Relaxed crystal structures

Tl2OsO2Cl4 (I4/mmm), relaxed in r2SCAN+rVV10:
{"group": "I4/mmm", "cell": {"a": 6.947, "c": 8.689}, "sites": [["Tl", "4d", 0, 0.5, 0.25], ["Os", "2a", 0, 0, 0], ["O", "4e", 0, 0, 0.1998], ["Cl", "8h", 0.2438, 0.2438, 0]]}

TlCrCl3 (C2/c), relaxed in r2SCAN+rVV10:
{"group": "C2/c", "cell": {"a": 6.888, "b": 11.724, "c": 6.172, "beta": 93.78}, "sites": [["Tl", "4e", 0, 0.6625, 0.25], ["Cr", "4a", 0, 0, 0], ["Cl", "4e", 0, 0.1582, 0.25], ["Cl", "8f", 0.2551, 0.9154, 0.3158]]}

TlMgCl3 (C2/c), no spin, relaxed in r2SCAN+rVV10:
{"group": "C2/c", "cell": {"a": 6.862, "b": 11.951, "c": 6.138, "beta": 97.6}, "sites": [["Tl", "4e", 0, 0.6714, 0.25], ["Mg", "4a", 0, 0, 0], ["Cl", "4e", 0, 0.164, 0.25], ["Cl", "8f", 0.249, 0.9195, 0.2902]]}

TlMn3O6 (C2/m), relaxed in r2SCAN+rVV10:
{"group": "C2/m", "cell": {"a": 5.035, "b": 8.527, "c": 6.841, "beta": 105.64}, "sites": [["Tl", "2a", 0, 0, 0], ["Mn", "2d", 0, 0.5, 0.5], ["Mn", "4h", 0, 0.1659, 0.5], ["O", "4i", 0.1993, 0, 0.6532], ["O", "8j", 0.2248, 0.3302, 0.6473]]}

TlTaOCl4 (C2), relaxed in r2SCAN+rVV10:
{"group": "C2", "cell": {"a": 12.153, "b": 3.886, "c": 7.4, "beta": 108.68}, "sites": [["Tl", "2b", 0, 0.5, 0.5], ["Ta", "2a", 0, 0.0291, 0], ["O", "2a", 0, 0.5009, 0], ["Cl", "4c", 0.1489, -0.0068, 0.3034], ["Cl", "4c", 0.1419, -0.0072, 0.8411]]}

TlTaOCl4 (C2/m), relaxed in r2SCAN+rVV10:
{"group": "C2/m", "cell": {"a": 12.189, "b": 3.852, "c": 7.42, "beta": 108.66}, "sites": [["Tl", "2d", 0, 0.5, 0.5], ["Ta", "2a", 0, 0, 0], ["O", "2b", 0, 0.5, 0], ["Cl", "4i", 0.1487, 0, 0.3031], ["Cl", "4i", 0.1418, 0, 0.8413]]}

TlMn3O6 (Cm), relaxed in r2SCAN+rVV10:
{"group": "Cm", "cell": {"a": 5.038, "b": 8.517, "c": 6.733, "beta": 102.93}, "sites": [["Tl", "2a", 0.171, 0, 0.512], ["Mn", "2a", -0.0085, 0, 0.0046], ["Mn", "4b", -0.0042, 0.3342, 0.0121], ["O", "2a", 0.3985, 0, 0.1648], ["O", "2a", 0.5891, 0, 0.8553], ["O", "4b", 0.8696, 0.1692, 0.1576], ["O", "4b", 0.1228, 0.1703, 0.8621]]}

TlCo2AlO6 (C2/m), relaxed in r2SCAN+rVV10:
{"group": "C2/m", "cell": {"a": 4.853, "b": 8.371, "c": 5.65, "beta": 106.58}, "sites": [["Tl", "2a", 0, 0, 0], ["Al", "2d", 0, 0.5, 0.5], ["Co", "4h", 0, 0.1661, 0.5], ["O", "4i", 0.216, 0, 0.6876], ["O", "8j", 0.2293, 0.3383, 0.6823]]}

TlMn3O6 (C2/m), relaxed in r2SCAN+rVV10:
{"group": "C2/m", "cell": {"a": 5.018, "b": 8.528, "c": 6.56, "beta": 88.91}, "sites": [["Tl", "2c", 0, 0, 0.5], ["Mn", "2a", 0, 0, 0], ["Mn", "4g", 0, 0.3343, 0], ["O", "4i", 0.3515, 0, 0.154], ["O", "8j", 0.8255, 0.1704, 0.1487]]}

TlMn3O6 (C2/m), relaxed in r2SCAN+rVV10:
{"group": "C2/m", "cell": {"a": 5.48, "b": 8.485, "c": 5.697, "beta": 109.97}, "sites": [["Tl", "2a", 0, 0, 0], ["Mn", "2d", 0, 0.5, 0.5], ["Mn", "4h", 0, 0.1714, 0.5], ["O", "4i", 0.1883, 0, 0.7081], ["O", "8j", 0.2126, 0.339, 0.6928]]}
